Relaxed surfaces of WSe2MoTe2 (P-6m2)

Miller indices refer to the conventional cell with roughly a = 3.3 Å, c = 13.0 Å. A slab's termination, or an adsorbate's site, needn't be the most stable one. Unless it was free, the lattice is the bulk crystal's, which may come from another functional.

A (0001) slab (1 Mo, 2 Se, 2 Te and 1 W atoms), relaxed in r2SCAN+rVV10 with the first 2 atoms held:
6
Lattice="3.4114 0 0 -1.7057 2.9544 0 0 0 25.0671" pbc="T T F"
Se 1.706 0.985 10.626
Te 0 1.97 14.008
Se 1.706 0.985 7.371
W 0 1.97 8.998
Mo 1.706 0.985 15.854
Te 0 1.97 17.696

A (11-28) slab (9 Mo, 18 Se, 18 Te and 9 W atoms), relaxed in r2SCAN+rVV10 with the first 18 atoms held:
54
Lattice="5.9088 0 0 0 19.3431 0 0 0 27.0138" pbc="T T F"
Se 3.939 13.277 12.237
Te 1.97 18.081 12.206
Mo 0.985 1.248 12.298
W 4.924 10.92 12.298
Te 1.97 3.759 12.39
Se 3.939 8.563 12.358
Se 0.985 12.074 13.446
Te 4.924 16.878 13.415
Mo 3.939 0.045 13.507
W 1.97 9.717 13.507
Te 4.924 2.556 13.599
Se 0.985 7.36 13.567
Te 1.97 15.674 14.624
W 4.924 8.513 14.716
Se 3.939 10.87 14.655
Mo 0.985 18.185 14.716
Te 1.97 1.352 14.808
Se 3.939 6.156 14.776
Te 1.562 4.871 7.305
Se 4.223 13.417 7.723
Te 4.675 2.61 8.372
Se 1.305 12.327 8.738
Se 3.057 16.544 9.17
Te 1.554 6.646 9.31
Mo 2.982 4.273 9.608
W 2.869 14.313 9.559
Te 1.869 1.621 9.733
Mo 0.45 4.101 9.734
W 5.024 12.931 9.949
Se 3.975 10.692 9.968
Te 4.946 19.286 10.941
Mo 4.107 2.464 11.136
Se 0.899 14.354 11.134
Se 0.972 9.69 11.179
W 2.05 11.966 11.157
Te 4.698 5.246 11.378
Te 4.698 14.187 15.636
Se 0.972 9.743 15.835
Se 0.899 5.08 15.88
W 2.05 7.467 15.857
Mo 4.107 16.97 15.878
Te 4.946 0.147 16.073
Se 3.975 8.741 17.046
W 5.024 6.502 17.064
Mo 0.45 15.332 17.28
Te 1.869 17.813 17.281
Mo 2.982 15.16 17.405
W 2.869 5.121 17.455
Te 1.554 12.787 17.704
Se 3.057 2.889 17.844
Se 1.305 7.106 18.275
Te 4.675 16.823 18.642
Se 4.223 6.016 19.291
Te 1.562 14.563 19.709

A (10-15) slab (6 Mo, 12 Se, 12 Te and 6 W atoms), relaxed in r2SCAN+rVV10 with the first 12 atoms held:
36
Lattice="3.4114 0 0 1.7057 20.1534 0 0 0 25.6591" pbc="T T F"
Se 3.411 2.444 11.389
Te 1.706 12.012 11.566
Mo 1.706 14.711 11.578
Se 1.706 6.824 11.766
W 1.706 4.273 11.913
Te 3.411 16.687 12.26
Se 1.706 0.278 13.399
Te 3.411 9.847 13.575
Mo 3.411 12.545 13.588
Se 3.411 4.659 13.776
W 3.411 2.108 13.923
Te 1.706 14.522 14.27
Se 1.706 9.949 6.56
Te 1.706 0.969 7.341
Se 3.411 6.564 7.363
Te 1.706 16.59 7.425
Mo 1.706 19.185 7.784
W 1.706 8.288 8.072
Se 1.706 4.507 9.403
Te 3.411 14.307 9.517
Mo 3.411 17.033 9.532
Se 3.411 8.914 9.818
W 3.411 6.322 9.946
Te 1.706 19.063 10.323
Se 1.706 18.343 15.299
Te 1.706 7.422 15.505
Mo 1.706 10.188 15.648
Se 1.706 2.59 15.756
W 1.706 0.07 15.916
Te 3.411 12.181 16.296
Mo 3.411 7.989 17.469
W 1.706 18.262 17.669
Se 3.411 0.541 17.794
Se 3.411 16.612 18.29
Te 1.706 9.826 18.41
Te 3.411 5.912 18.933

A (10-13) slab (10 Mo, 20 Se, 20 Te and 10 W atoms), relaxed in r2SCAN+rVV10 with the first 22 atoms held:
60
Lattice="6.8229 0 0 1.7057 16.325 0 0 0 27.1453" pbc="T T F"
Se 1.706 13.415 12.332
Se 5.117 13.415 12.332
Mo 1.706 3.083 12.689
Mo 5.117 3.083 12.689
Te 3.411 5.167 12.863
Te 6.823 5.167 12.863
Se 3.411 9.077 13.045
Se 6.823 9.077 13.045
W 1.706 10.978 13.102
W 5.117 10.978 13.102
Te 1.706 0.465 13.341
Te 5.117 0.465 13.341
Se 3.411 11.811 14.813
Se 6.823 11.811 14.813
Mo 3.411 1.479 15.17
Mo 6.823 1.479 15.17
Te 1.706 3.563 15.344
Te 5.117 3.563 15.344
Se 1.706 7.473 15.527
Se 5.117 7.473 15.527
W 3.411 9.374 15.583
W 6.823 9.374 15.583
Te 3.411 7.7 5.994
Se 3.412 14.973 6.728
Te 6.823 7.973 7.109
Mo 2.096 6.453 7.897
Mo 4.726 6.454 7.897
Se 6.823 12.254 8.072
Te 1.709 3.904 8.175
Te 5.113 3.905 8.175
Se 3.411 11.862 8.2
W 1.986 13.893 8.427
W 4.837 13.893 8.428
Se 6.823 14.969 9.725
Mo 6.824 4.855 10.132
Se 3.411 15.005 10.131
Mo 3.411 4.805 10.166
Te 1.728 6.98 10.395
Te 5.095 6.98 10.395
Se 1.673 10.639 10.61
Se 5.15 10.638 10.61
W 3.412 12.532 10.637
W 6.823 12.543 10.655
Te 3.412 2.162 10.792
Te 6.823 2.207 10.775
Te 1.705 15.074 15.829
Te 5.118 15.125 15.906
Se 1.692 10.321 17.245
Se 5.13 10.32 17.246
Mo 3.321 16.183 17.602
Mo 6.913 16.183 17.603
Te 3.412 1.843 17.925
Te 6.823 1.937 17.948
Se 3.411 6.009 17.934
W 1.831 7.942 17.958
W 4.991 7.941 17.958
Se 6.823 6.973 19.237
Te 3.157 14.653 19.635
Te 7.08 14.655 19.639
Se 3.411 8.811 19.664
